Relaxed point defects in RbPb2Br5 (I4/mcm)

Each is one defect in a periodic cell, named by the atoms that it adds and removes. Nearby atoms may have rearranged, and its site needn't be the most stable one. Unless it was free, the lattice is the bulk crystal's, which may come from another functional.

Br in place of one Rb atom (Br41Pb16Rb7, charge -1, atomic moments summing to 0.8 μB), relaxed in r2SCAN+rVV10:
64
Lattice="-8.3957 -8.3957 0 8.3957 -8.3957 0 0 0 14.404" pbc="T T T"
Pb -1.383 -13.982 0.119
Pb 5.592 -9.779 0.118
Pb -5.588 -7.009 0.119
Pb 1.387 -2.803 0.117
Br -8.391 -8.395 0.385
Br 1.347 -13.688 1.962
Br -1.315 -11.251 1.955
Br -5.289 -9.737 1.962
Br 2.861 -9.714 1.954
Br -2.853 -7.073 1.953
Br 5.299 -7.055 1.962
Br 1.323 -5.535 1.954
Br -1.341 -3.102 1.961
Rb -4.195 -12.594 3.599
Rb 0.002 -8.391 3.599
Rb -4.195 -4.197 3.599
Br 0.003 -0.003 3.584
Br -1.34 -13.694 5.233
Br 1.318 -11.252 5.243
Br -2.858 -9.714 5.243
Br 5.298 -9.733 5.233
Br -5.301 -7.057 5.232
Br 2.858 -7.074 5.244
Br -1.319 -5.535 5.243
Br 1.342 -3.096 5.232
Br 0 0.001 6.83
Pb 1.386 -13.987 7.08
Pb -5.591 -9.779 7.078
Pb 5.594 -7.01 7.08
Pb -1.384 -2.799 7.08
Pb -1.359 -11.242 7.227
Pb 2.845 -9.751 7.223
Br -0.002 -8.393 7.241
Pb -2.845 -7.035 7.223
Pb 1.36 -5.545 7.228
Br 4.196 -12.592 7.276
Br 4.198 -4.196 7.279
Br -1.259 -13.99 9.116
Br 5.595 -9.653 9.116
Br -5.596 -7.134 9.114
Br 1.259 -2.8 9.115
Br 1.281 -11.34 9.189
Br -2.946 -9.674 9.189
Br 2.947 -7.11 9.189
Br -1.284 -5.447 9.188
Rb -4.193 -12.59 10.802
Rb 4.198 -12.591 10.797
Rb -8.393 -8.395 10.795
Rb 0.003 -8.393 10.801
Br -1.275 -11.342 12.413
Br 2.952 -9.673 12.414
Br -2.945 -7.112 12.413
Br 1.287 -5.447 12.415
Br 1.26 -13.995 12.489
Br -5.596 -9.652 12.489
Br 5.606 -7.137 12.49
Br -1.253 -2.793 12.488
Br -4.192 -12.592 14.323
Br -4.194 -4.196 14.319
Pb 1.362 -11.24 14.375
Pb -2.84 -9.751 14.378
Br 0.006 -8.392 14.359
Pb 2.849 -7.034 14.379
Pb -1.357 -5.546 14.373

Br in place of one Rb atom (Br41Pb16Rb7, charge -3, atomic moments summing to 0.5 μB), relaxed in r2SCAN+rVV10:
64
Lattice="-8.3957 -8.3957 0 8.3957 -8.3957 0 0 0 14.404" pbc="T T T"
Pb -1.377 -14.039 0.108
Pb 5.648 -9.765 0.095
Pb -5.638 -7.019 0.099
Pb 1.387 -2.757 0.106
Br 1.31 -13.725 1.93
Br -5.329 -9.705 1.938
Br 5.335 -7.086 1.937
Br -1.309 -3.065 1.926
Br -1.331 -11.258 1.981
Br 2.846 -9.722 1.976
Br -2.853 -7.057 1.976
Br 1.334 -5.531 1.979
Rb -4.195 -12.592 3.61
Rb 4.201 -12.589 3.587
Br -8.393 -8.396 3.595
Rb 0.001 -8.39 3.598
Br 1.334 -11.258 5.216
Br -2.844 -9.722 5.221
Br 2.855 -7.059 5.22
Br -1.33 -5.531 5.217
Br -1.305 -13.727 5.267
Br 5.336 -9.703 5.259
Br -5.33 -7.083 5.26
Br 1.312 -3.064 5.269
Pb 1.384 -14.036 7.091
Pb -5.642 -9.768 7.1
Pb 5.646 -7.022 7.101
Pb -1.38 -2.757 7.094
Br -4.194 -12.588 7.236
Pb -1.352 -11.271 7.219
Pb 2.874 -9.735 7.199
Br 0.005 -8.394 7.215
Pb -2.865 -7.054 7.202
Pb 1.36 -5.516 7.226
Br -4.195 -4.195 7.224
Br -0.001 0 7.294
Br -1.312 -13.886 9.179
Br 1.305 -11.311 9.177
Br -2.902 -9.692 9.189
Br 5.499 -9.719 9.178
Br -5.495 -7.07 9.175
Br 2.912 -7.098 9.193
Br -1.302 -5.476 9.179
Br 1.317 -2.897 9.184
Rb -4.194 -12.593 10.804
Rb 4.197 -12.591 10.798
Rb -8.392 -8.392 10.8
Rb 0.001 -8.395 10.8
Br 1.316 -13.887 12.424
Br -1.302 -11.311 12.425
Br -5.493 -9.721 12.424
Br 2.904 -9.692 12.413
Br -2.911 -7.097 12.41
Br 5.5 -7.072 12.427
Br 1.304 -5.475 12.424
Br -1.315 -2.898 12.417
Br -8.388 -8.397 14.305
Br -4.195 -12.594 14.377
Br 4.196 -12.587 14.365
Pb 1.352 -11.27 14.383
Pb -2.871 -9.737 14.402
Br -0.004 -8.392 14.385
Pb 2.867 -7.057 14.399
Pb -1.357 -5.513 14.375

Br in place of one Pb atom (Br41Pb15Rb8, charge +1), loosely relaxed in r2SCAN+rVV10:
64
Lattice="-8.3957 -8.3957 0 8.3957 -8.3957 0 0 0 14.404" pbc="T T T"
Pb -1.21 -14.202 0.002
Br -3.941 -12.553 0.005
Pb -2.825 -9.393 -0.001
Pb -5.621 -6.926 0.001
Br -0.025 -0.157 0.004
Br -0.829 -11.16 1.793
Br 2.623 -9.86 1.781
Br -5.339 -9.714 1.948
Br 1.19 -14.082 2.025
Br 5.44 -7.254 1.977
Br -2.94 -7.069 1.982
Br 1.434 -5.315 2.017
Br -1.372 -2.917 2.032
Rb 4.099 -12.656 3.615
Rb -4.139 -12.618 3.647
Rb -0.011 -8.21 3.627
Rb -0.002 -0.108 3.646
Br -1.282 -13.916 5.213
Br 1.268 -11.262 5.21
Br -2.845 -9.724 5.171
Br 5.432 -9.721 5.221
Br -5.498 -7.156 5.241
Br 2.905 -7.109 5.219
Br -1.343 -5.453 5.233
Br 1.313 -2.938 5.231
Pb 1.372 -14 7.198
Br 4.151 -12.616 7.198
Pb -1.335 -11.226 7.197
Pb -5.561 -9.801 7.198
Pb 2.811 -9.765 7.2
Br -0.015 -8.378 7.198
Pb -2.846 -7.034 7.19
Pb 5.579 -7.037 7.2
Pb 1.373 -5.564 7.205
Br 4.208 -4.213 7.201
Pb -1.411 -2.841 7.205
Br -0.02 -0.036 7.199
Br -1.281 -13.915 9.186
Br 1.265 -11.266 9.185
Br -2.848 -9.724 9.223
Br 5.434 -9.723 9.185
Br -5.499 -7.154 9.153
Br 2.902 -7.108 9.186
Br -1.345 -5.455 9.16
Br 1.314 -2.938 9.167
Rb 4.099 -12.659 10.781
Rb -4.13 -12.615 10.755
Rb -0.021 -8.212 10.766
Rb 0.001 -0.103 10.755
Br 1.19 -14.088 12.381
Br -5.341 -9.721 12.45
Br 5.445 -7.248 12.424
Br -2.948 -7.074 12.411
Br 1.444 -5.31 12.384
Br -1.359 -2.915 12.364
Br -0.833 -11.171 12.601
Br 2.623 -9.859 12.61
Br 4.084 -12.624 14.394
Br 1.06 -10.81 14.396
Pb 5.625 -9.821 14.398
Br -0.074 -7.886 14.387
Pb 2.889 -6.777 14.402
Pb -1.525 -5.341 14.395
Pb 1.559 -2.885 14.398

Br in place of one Pb atom (Br41Pb15Rb8, charge +3), relaxed in r2SCAN+rVV10:
64
Lattice="-8.3957 -8.3957 0 8.3957 -8.3957 0 0 0 14.404" pbc="T T T"
Pb -1.683 -13.768 0.002
Pb -2.857 -9.999 0.001
Br -0.028 -8.754 0.008
Pb 2.825 -7.044 0.002
Pb -1.214 -6.235 0.004
Br 1.599 -13.423 1.845
Br 2.899 -9.987 1.809
Br -5.561 -9.522 1.948
Br 0.804 -5.597 1.894
Br -1.519 -11.517 2.023
Br -2.836 -7.318 2.012
Br 5.167 -7.14 1.963
Br -1.062 -2.518 2.072
Rb -0.01 -16.57 3.713
Rb -0.018 -8.605 3.699
Rb -3.909 -4.174 3.69
Rb 4.022 -4.169 3.692
Br -5.487 -6.984 5.142
Br -1.367 -13.803 5.21
Br 1.374 -11.351 5.204
Br -2.974 -9.679 5.219
Br 5.479 -9.606 5.223
Br 2.826 -7.11 5.179
Br -1.221 -5.556 5.232
Br 1.227 -2.828 5.224
Br -0.012 -16.702 7.197
Pb 1.403 -13.882 7.187
Pb -1.449 -11.219 7.199
Pb 2.835 -9.779 7.211
Pb -5.63 -9.719 7.206
Br -0.013 -8.461 7.201
Pb -2.813 -7.039 7.202
Pb 5.516 -6.967 7.191
Pb 1.302 -5.579 7.203
Br -4.132 -4.175 7.198
Br 4.126 -4.177 7.198
Pb -1.36 -2.743 7.194
Br -1.36 -13.804 9.172
Br 1.366 -11.356 9.195
Br -2.966 -9.68 9.185
Br 5.476 -9.603 9.172
Br 2.815 -7.107 9.238
Br -5.495 -6.992 9.232
Br -1.225 -5.557 9.17
Br 1.235 -2.833 9.178
Rb -0.011 -16.561 10.68
Rb -0.02 -8.606 10.708
Rb -3.916 -4.179 10.703
Rb 4.038 -4.17 10.706
Br -1.084 -2.514 12.304
Br -1.516 -11.521 12.388
Br -5.549 -9.514 12.428
Br -2.823 -7.326 12.396
Br 5.17 -7.134 12.44
Br 1.597 -13.421 12.55
Br 0.797 -5.593 12.51
Br 2.898 -9.983 12.589
Br 0.036 -16.394 14.39
Br 2.083 -11.636 14.399
Pb 5.783 -9.659 14.401
Pb -5.423 -7.209 14.399
Br -3.266 -4.354 14.399
Br 3.849 -4.246 14.402
Pb 1.117 -2.6 14.379

Br in place of one Pb atom (Br41Pb15Rb8, charge -1), relaxed in r2SCAN+rVV10:
64
Lattice="-8.3957 -8.3957 0 8.3957 -8.3957 0 0 0 14.404" pbc="T T T"
Br 1.567 -11.482 0.047
Br 4.121 -4.198 0.042
Pb 1.321 -2.763 0.002
Pb -1.357 -13.692 0.184
Pb -5.537 -6.976 0.226
Br 2.581 -9.943 1.699
Br 5.371 -7.207 1.946
Br -1.235 -2.849 1.941
Br -5.543 -9.651 2.002
Br -2.898 -7.107 2.005
Br 1.291 -5.576 1.95
Br -1.535 -11.254 2.124
Br 1.352 -14.147 2.27
Rb -0.051 -8.42 3.544
Rb -4.164 -4.195 3.526
Rb 8.296 -8.477 3.593
Rb 4.091 -4.255 3.579
Br -1.32 -13.879 5.206
Br 1.305 -11.288 5.22
Br 5.446 -9.72 5.224
Br 2.86 -7.147 5.222
Br -1.313 -5.523 5.239
Br 1.286 -2.909 5.237
Br -2.931 -9.682 5.263
Br -5.447 -7.127 5.302
Br -0.008 -16.781 7.176
Pb 1.358 -13.963 7.201
Pb -1.393 -11.229 7.194
Pb -5.575 -9.762 7.201
Pb 2.823 -9.772 7.211
Br -0.011 -8.413 7.23
Pb -2.84 -7.032 7.235
Pb 5.558 -7.026 7.178
Pb 1.339 -5.589 7.204
Br -4.199 -4.198 7.218
Br 4.18 -4.207 7.186
Pb -1.382 -2.852 7.212
Br -1.309 -13.886 9.147
Br 5.521 -9.668 9.143
Br 2.908 -7.099 9.139
Br 1.298 -11.332 9.183
Br -2.926 -9.694 9.166
Br -5.539 -7.039 9.238
Br -1.28 -5.482 9.183
Br 1.263 -2.893 9.16
Rb 0.017 -16.721 10.82
Rb 4.14 -4.187 10.798
Rb 4.192 -12.532 10.891
Rb 0.066 -8.521 10.883
Br 3.254 -9.399 12.221
Br -2.873 -7.139 12.346
Br 1.307 -5.498 12.31
Br -1.191 -2.832 12.297
Br -1.506 -11.34 12.385
Br -5.508 -9.685 12.415
Br 5.681 -6.86 12.474
Br 1.243 -13.536 12.695
Pb 5.602 -9.753 14.2
Pb 2.846 -7.051 14.213
Br -0.055 -8.387 14.34
Pb -1.283 -5.67 14.343
Br 0.042 -16.734 14.352
Pb -2.8 -9.736 14.357
Br -3.872 -4.285 14.369

Br in place of one Pb atom (Br41Pb15Rb8, charge -3), relaxed in r2SCAN+rVV10:
64
Lattice="-8.3957 -8.3957 0 8.3957 -8.3957 0 0 0 14.404" pbc="T T T"
Pb -2.81 -9.743 0
Br -0.121 -8.284 -0.001
Pb -1.405 -5.591 -0.001
Br 4.095 -4.127 -0.001
Br 5.702 -6.902 1.907
Br -5.531 -9.733 2.041
Br 1.276 -5.517 2.018
Br -1.326 -2.903 2.01
Br 3.223 -9.355 2.062
Br -2.908 -7.103 2.083
Br 1.357 -14.212 2.187
Br -1.627 -11.233 2.188
Rb 4.07 -12.458 3.388
Rb 0.124 -8.521 3.391
Rb 4.092 -4.303 3.536
Rb -0.096 -0.103 3.535
Br -1.312 -13.904 5.243
Br 1.273 -11.317 5.229
Br -1.316 -5.512 5.222
Br 1.263 -2.935 5.249
Br -2.941 -9.698 5.263
Br 5.46 -9.717 5.261
Br -5.5 -7.137 5.259
Br 2.874 -7.133 5.262
Pb 1.344 -14.004 7.198
Br 4.169 -12.613 7.194
Pb -1.413 -11.248 7.202
Pb -5.575 -9.772 7.2
Pb 2.816 -9.778 7.199
Br -0.022 -8.424 7.199
Br 8.367 -8.415 7.199
Pb -2.852 -7.049 7.192
Pb 5.553 -7.038 7.196
Pb 1.304 -5.605 7.201
Br 4.179 -4.228 7.199
Pb -1.407 -2.892 7.197
Br -2.94 -9.696 9.137
Br 5.461 -9.718 9.135
Br -5.498 -7.135 9.134
Br 2.872 -7.134 9.136
Br -1.311 -13.905 9.153
Br 1.276 -11.319 9.17
Br -1.319 -5.512 9.168
Br 1.261 -2.935 9.15
Rb 4.09 -4.303 10.861
Rb -0.098 -0.104 10.862
Rb 4.076 -12.459 11.009
Rb 0.124 -8.525 11.011
Br 1.363 -14.215 12.205
Br -1.632 -11.232 12.21
Br 3.228 -9.354 12.333
Br -2.906 -7.101 12.317
Br -5.529 -9.733 12.357
Br 1.276 -5.519 12.381
Br -1.324 -2.906 12.39
Br 5.703 -6.899 12.492
Pb -0.698 -13.286 14.398
Br 1.212 -11.373 14.395
Pb 5.575 -9.528 14.402
Pb -5.531 -6.976 14.398
Pb 2.992 -7.038 14.401
Br -4.098 -4.317 14.401
Pb 1.354 -2.84 14.4
Br 0.082 -0.096 14.401

Br in place of one Pb atom (Br41Pb15Rb8, charge -2, atomic moments summing to 0.8 μB), relaxed in r2SCAN+rVV10:
64
Lattice="-8.3957 -8.3957 0 8.3957 -8.3957 0 0 0 14.404" pbc="T T T"
Pb -5.588 -6.988 0.036
Br 4.132 -4.139 0.025
Pb 1.357 -2.807 0.02
Br 0.048 -0.049 0.015
Pb -0.945 -13.448 0.11
Br 2.892 -9.693 1.83
Br 5.504 -7.071 1.94
Br -5.52 -9.691 2.03
Br -2.909 -7.104 2.034
Br 1.304 -5.531 1.98
Br -1.296 -2.911 1.991
Br 1.322 -14.156 2.194
Br -1.566 -11.237 2.167
Rb 4.15 -12.557 3.469
Rb 0.031 -8.435 3.48
Rb 8.292 -8.491 3.558
Rb 4.101 -4.277 3.558
Br -1.311 -13.889 5.221
Br 1.289 -11.296 5.225
Br 5.447 -9.727 5.235
Br 2.866 -7.139 5.24
Br -1.32 -5.523 5.232
Br 1.275 -2.922 5.244
Br -2.926 -9.68 5.266
Br -5.483 -7.123 5.266
Pb 1.349 -13.985 7.195
Br 4.18 -12.606 7.217
Pb -1.398 -11.238 7.203
Pb -5.575 -9.765 7.206
Pb 2.821 -9.774 7.205
Br -0.015 -8.414 7.229
Br 8.374 -8.403 7.179
Pb -2.846 -7.044 7.219
Pb 5.555 -7.034 7.183
Pb 1.325 -5.59 7.203
Br 4.179 -4.211 7.189
Pb -1.393 -2.87 7.205
Br -1.316 -13.9 9.146
Br 5.495 -9.694 9.137
Br 2.896 -7.106 9.139
Br 1.283 -11.322 9.181
Br -2.927 -9.706 9.167
Br -5.521 -7.11 9.17
Br -1.299 -5.492 9.181
Br 1.27 -2.908 9.163
Rb 4.139 -4.24 10.843
Rb 4.126 -12.516 10.94
Rb 8.348 -8.411 10.854
Rb 0.109 -8.502 10.955
Br 1.286 -14.031 12.34
Br -1.508 -11.291 12.32
Br 3.276 -9.363 12.254
Br -2.898 -7.12 12.34
Br -5.514 -9.695 12.398
Br 1.312 -5.499 12.364
Br -1.266 -2.881 12.351
Br 5.728 -6.837 12.546
Pb 5.542 -9.713 14.305
Pb 2.974 -7.019 14.315
Br 1.288 -11.37 14.358
Pb -2.804 -9.71 14.394
Br -0.097 -8.301 14.388
Pb -1.359 -5.611 14.385
Br -4.033 -4.288 14.379

Rb in place of one Br atom (Br39Pb16Rb9, charge +2), relaxed in r2SCAN+rVV10:
64
Lattice="-8.3957 -8.3957 0 8.3957 -8.3957 0 0 0 14.404" pbc="T T T"
Br 0.013 -16.761 0.005
Pb -1.404 -13.997 0
Br -4.167 -12.582 0.005
Pb 1.4 -2.799 0.018
Br -2.914 -7.11 1.885
Br 1.337 -5.408 1.926
Br -1.209 -2.861 1.926
Br 1.368 -13.889 2.008
Br -1.298 -11.227 2.006
Br -5.478 -9.677 1.969
Br 5.465 -7.129 1.983
Br 2.808 -9.783 2.109
Rb -0.072 -8.075 3.445
Rb -3.878 -4.266 3.443
Rb -8.39 -8.399 3.593
Rb 4.194 -4.193 3.592
Rb 1.039 -11.552 4.428
Br -1.227 -13.819 5.279
Br -2.954 -9.768 5.317
Br 5.525 -9.636 5.266
Br -5.565 -7.155 5.315
Br 2.956 -7.069 5.266
Br -1.295 -5.492 5.278
Br 1.254 -2.944 5.278
Br 3.985 -12.524 6.915
Br 0.067 -8.607 6.918
Pb -2.906 -7.106 7.128
Pb -5.64 -9.839 7.206
Pb 5.62 -6.972 7.185
Pb 1.313 -5.61 7.201
Pb -1.413 -2.884 7.203
Br 8.364 -8.423 7.321
Br 4.171 -4.229 7.323
Pb 1.356 -14.128 7.484
Pb -1.534 -11.239 7.488
Pb 3.009 -9.586 7.522
Br -1.384 -5.58 9.084
Br 1.317 -11.272 9.176
Br 5.414 -9.742 9.212
Br 2.85 -7.18 9.211
Br 1.206 -2.991 9.176
Br -1.303 -13.899 9.282
Br -2.927 -9.621 9.289
Br -5.424 -7.123 9.288
Rb -0.005 -8.399 10.833
Rb -4.199 -4.204 10.833
Rb 4.162 -4.19 10.876
Rb 0.01 -0.036 10.875
Br 1.292 -13.871 12.425
Br -1.277 -11.303 12.424
Br -5.463 -9.662 12.412
Br 2.915 -9.678 12.44
Br -2.897 -7.095 12.394
Br 5.491 -7.105 12.427
Br 1.306 -5.488 12.406
Br -1.289 -2.892 12.405
Pb 1.359 -11.235 14.33
Pb -2.839 -9.741 14.336
Pb -5.545 -7.038 14.338
Pb -1.348 -5.545 14.295
Br 4.214 -12.571 14.379
Pb 5.601 -9.757 14.364
Br 0.022 -8.38 14.381
Pb 2.836 -6.995 14.365

Rb in place of one Br atom (Br39Pb16Rb9, charge -2, atomic moments summing to 1 μB), loosely relaxed in r2SCAN+rVV10:
64
Lattice="-8.3957 -8.3957 0 8.3957 -8.3957 0 0 0 14.404" pbc="T T T"
Br 4.219 -12.512 0.027
Br 0.116 -8.379 0.036
Pb 3.059 -7.097 0.033
Br 1.319 -13.967 1.882
Br -1.352 -11.255 1.888
Br -5.472 -9.651 1.922
Br -2.876 -7.098 1.89
Br -1.227 -2.822 1.917
Br 5.596 -6.969 1.982
Br 1.385 -5.391 1.954
Br 2.643 -9.977 2.435
Rb -0.075 -8.103 3.587
Rb -3.908 -4.311 3.565
Rb -4.139 -12.531 3.686
Rb -8.354 -8.407 3.656
Rb 0.661 -11.952 4.303
Br 5.591 -9.776 5.111
Br 2.835 -6.965 5.13
Br -5.534 -6.984 5.21
Br 1.36 -2.888 5.204
Br -1.439 -14.126 5.329
Br -2.701 -9.73 5.272
Br -1.254 -5.447 5.274
Pb 2.551 -9.988 6.717
Br 4.204 -12.53 7.165
Pb -5.548 -9.79 7.228
Br 0.053 -8.283 7.237
Pb -1.383 -2.855 7.235
Br 0.041 -0.146 7.25
Br -4.217 -12.522 7.262
Pb -2.879 -7.084 7.259
Pb 1.414 -5.487 7.259
Pb 0.998 -14.034 7.368
Pb -1.226 -11.459 7.535
Pb 4.729 -7.873 7.454
Br 1.401 -11.116 9.217
Br -5.429 -7.048 9.241
Br -1.326 -5.472 9.191
Br 1.338 -2.894 9.245
Br -1.221 -13.843 9.329
Br -2.918 -9.47 9.316
Br 5.702 -9.838 9.447
Br 2.799 -6.848 9.453
Rb -4.117 -12.46 10.77
Rb -8.307 -8.36 10.768
Rb 0.017 -8.329 10.786
Rb -4.208 -4.208 10.753
Br 2.913 -9.722 12.281
Br 1.337 -13.825 12.399
Br -1.201 -11.228 12.389
Br -5.449 -9.622 12.385
Br 5.5 -7.071 12.395
Br -2.836 -7.03 12.408
Br -1.245 -2.98 12.414
Br 1.276 -5.448 12.459
Br 0.048 -16.732 14.311
Pb -1.305 -13.899 14.327
Br -4.121 -12.488 14.318
Pb -2.819 -9.696 14.289
Pb -5.55 -7.083 14.291
Pb -1.279 -5.435 14.306
Pb 1.48 -11.107 14.367
Pb 5.418 -9.576 14.367
Pb 1.365 -2.853 14.381

Rb in place of one Br atom (Br39Pb16Rb9, charge -4), loosely relaxed in r2SCAN+rVV10:
64
Lattice="-8.3957 -8.3957 0 8.3957 -8.3957 0 0 0 14.404" pbc="T T T"
Rb 7.636 -7.978 0.001
Br -4.13 -4.39 0.032
Pb -5.635 -7.935 0.05
Pb 4.692 -9.962 0.151
Br 1.1 -14.164 2.12
Br 5.322 -7.164 2.113
Br -2.497 -7.085 2.071
Br -1.382 -2.626 2.094
Br 1.483 -5.521 2.188
Br -1.374 -11.104 2.285
Br 2.991 -9.993 2.729
Br -5.627 -9.648 2.698
Rb -4.243 -4.604 3.44
Rb -4.138 -12.578 3.527
Rb 0.142 -8.398 3.558
Rb 8.25 -8.395 3.794
Br -1.341 -5.555 5.239
Br -1.44 -13.953 5.266
Br 1.1 -11.458 5.297
Br -2.984 -9.692 5.288
Br 5.442 -9.722 5.303
Br -5.568 -7.174 5.308
Br 2.919 -7.115 5.266
Br 1.182 -3.042 5.313
Br 4.1 -12.647 7.137
Pb 1.246 -14.002 7.201
Pb -1.435 -11.284 7.196
Pb -5.642 -9.872 7.228
Pb 2.743 -9.904 7.164
Br -0.039 -8.458 7.168
Pb 5.434 -7.158 7.207
Pb -2.932 -7.144 7.181
Pb 1.287 -5.614 7.186
Br 4.108 -4.22 7.234
Pb -1.452 -2.963 7.199
Br -0.063 -0.074 7.216
Br -1.401 -13.946 9.137
Br 1.142 -11.45 9.057
Br 5.386 -9.799 9.123
Br -2.947 -9.651 9.105
Br 2.885 -7.163 9.11
Br -5.537 -7.13 9.107
Br -1.394 -5.564 9.132
Br 1.111 -3.073 9.082
Rb 8.228 -8.407 10.611
Rb -4.128 -12.613 10.846
Rb 0.076 -8.384 10.802
Rb -4.224 -4.529 10.989
Br -5.648 -9.706 11.641
Br 2.864 -9.981 11.723
Br -1.391 -11.106 12.078
Br 1.469 -5.533 12.173
Br 1.151 -14.215 12.295
Br 5.321 -7.191 12.273
Br -2.508 -7.033 12.368
Br -1.451 -2.557 12.394
Pb -0.605 -12.771 14.369
Br -4.048 -12.496 14.387
Pb 1.807 -10.802 14.369
Pb -2.762 -9.084 14.396
Br 0.419 -8.3 14.4
Pb 3.121 -6.736 14.369
Pb -0.397 -4.549 14.392
Pb 1.861 -2.308 14.351

Rb in place of one Br atom (Br39Pb16Rb9, charge +1, atomic moments summing to 0.5 μB), loosely relaxed in r2SCAN+rVV10:
64
Lattice="-8.3957 -8.3957 0 8.3957 -8.3957 0 0 0 14.404" pbc="T T T"
Pb 1.396 -2.8 0.027
Br 1.338 -13.954 1.929
Br -1.365 -11.255 1.928
Br -2.909 -7.106 1.886
Br 1.329 -5.425 1.938
Br -1.227 -2.867 1.938
Br -5.472 -9.67 1.952
Br 5.47 -7.123 1.974
Br 2.783 -9.809 2.11
Rb -0.074 -8.094 3.536
Rb -3.898 -4.27 3.534
Rb -4.188 -12.581 3.64
Rb -8.385 -8.385 3.641
Rb 0.893 -11.697 4.29
Br 5.544 -9.688 5.246
Br 2.908 -7.047 5.243
Br 1.284 -2.914 5.248
Br -2.817 -9.71 5.288
Br -5.508 -7.024 5.284
Br -1.275 -5.471 5.291
Br -1.282 -13.872 5.371
Pb 2.771 -9.82 6.921
Br -4.199 -12.567 7.247
Br 4.187 -12.584 7.155
Pb -5.618 -9.819 7.186
Br -8.368 -8.399 7.244
Br 0.012 -8.404 7.165
Pb -2.864 -7.058 7.182
Pb 1.334 -5.607 7.299
Pb -1.406 -2.866 7.303
Pb 5.352 -7.247 7.38
Pb 1.291 -14.104 7.476
Pb -1.51 -11.303 7.481
Br 1.285 -11.313 9.11
Br -1.316 -5.509 9.181
Br 1.283 -2.913 9.2
Br -1.356 -13.953 9.258
Br 5.602 -9.666 9.286
Br -2.92 -9.647 9.287
Br -5.453 -7.118 9.285
Br 2.93 -6.991 9.287
Rb -4.222 -12.56 10.849
Rb 4.183 -12.537 10.764
Rb 0.06 -8.412 10.764
Rb -8.362 -8.421 10.851
Br 1.295 -13.868 12.413
Br -1.275 -11.3 12.412
Br -5.47 -9.668 12.415
Br 2.915 -9.681 12.435
Br -2.884 -7.077 12.378
Br 5.475 -7.119 12.431
Br 1.286 -5.489 12.434
Br -1.291 -2.911 12.435
Pb 1.367 -11.229 14.301
Pb -2.842 -9.716 14.294
Pb -5.521 -7.041 14.296
Pb -1.343 -5.54 14.302
Br 0.004 -16.778 14.397
Pb -1.41 -14.001 14.377
Br -4.185 -12.59 14.395
Br 4.201 -12.582 14.392
Pb 5.605 -9.756 14.377
Br 0.011 -8.393 14.391
Pb 2.836 -6.987 14.377

Rb in place of one Br atom (Br39Pb16Rb9, charge -1, atomic moments summing to 0.5 μB), loosely relaxed in r2SCAN+rVV10:
64
Lattice="-8.3957 -8.3957 0 8.3957 -8.3957 0 0 0 14.404" pbc="T T T"
Br 4.213 -12.572 0.013
Br 0.026 -8.386 0.025
Pb 1.409 -2.802 0.014
Br 1.322 -13.97 1.883
Br -1.382 -11.281 1.874
Br -5.455 -9.666 1.935
Br -2.902 -7.109 1.912
Br 5.479 -7.112 1.928
Br 1.348 -5.415 1.949
Br -1.218 -2.868 1.943
Br 2.776 -9.825 2.142
Rb -0.073 -8.116 3.625
Rb -3.933 -4.289 3.608
Rb -4.132 -12.557 3.722
Rb -8.362 -8.369 3.704
Rb 0.757 -11.823 4.245
Br 5.58 -9.762 5.11
Br 2.841 -6.985 5.127
Br -2.713 -9.714 5.25
Br -5.509 -6.979 5.216
Br 1.347 -2.878 5.194
Br -1.368 -14.012 5.277
Br -1.253 -5.44 5.267
Pb 2.591 -9.965 6.733
Br -4.229 -12.527 7.248
Br 4.227 -12.53 7.18
Pb -5.566 -9.769 7.219
Br 0.056 -8.291 7.226
Pb -1.366 -2.833 7.243
Br 0.037 -0.105 7.238
Pb -2.871 -7.078 7.273
Pb 1.416 -5.488 7.258
Pb 1.059 -13.963 7.366
Pb -1.247 -11.446 7.47
Pb 4.765 -7.833 7.471
Br 1.445 -11.094 9.246
Br -1.314 -5.471 9.22
Br -1.196 -13.803 9.302
Br -2.886 -9.507 9.304
Br -5.394 -7.058 9.252
Br 1.329 -2.884 9.252
Br 5.711 -9.818 9.462
Br 2.801 -6.851 9.463
Rb 4.174 -12.583 10.736
Rb -4.099 -12.466 10.726
Rb -8.292 -8.32 10.729
Rb 0.021 -8.363 10.756
Br 1.317 -13.852 12.416
Br -1.243 -11.27 12.408
Br -5.455 -9.645 12.407
Br -2.863 -7.055 12.408
Br 5.496 -7.109 12.396
Br 2.943 -9.656 12.478
Br 1.275 -5.463 12.475
Br -1.268 -2.922 12.469
Pb -1.382 -13.981 14.339
Br -4.181 -12.592 14.334
Pb 1.39 -11.214 14.333
Pb -2.818 -9.683 14.282
Pb -5.501 -7.044 14.293
Br 0.008 -16.776 14.355
Pb 5.62 -9.746 14.383
Pb 2.861 -6.967 14.388
Pb -1.323 -5.515 14.362
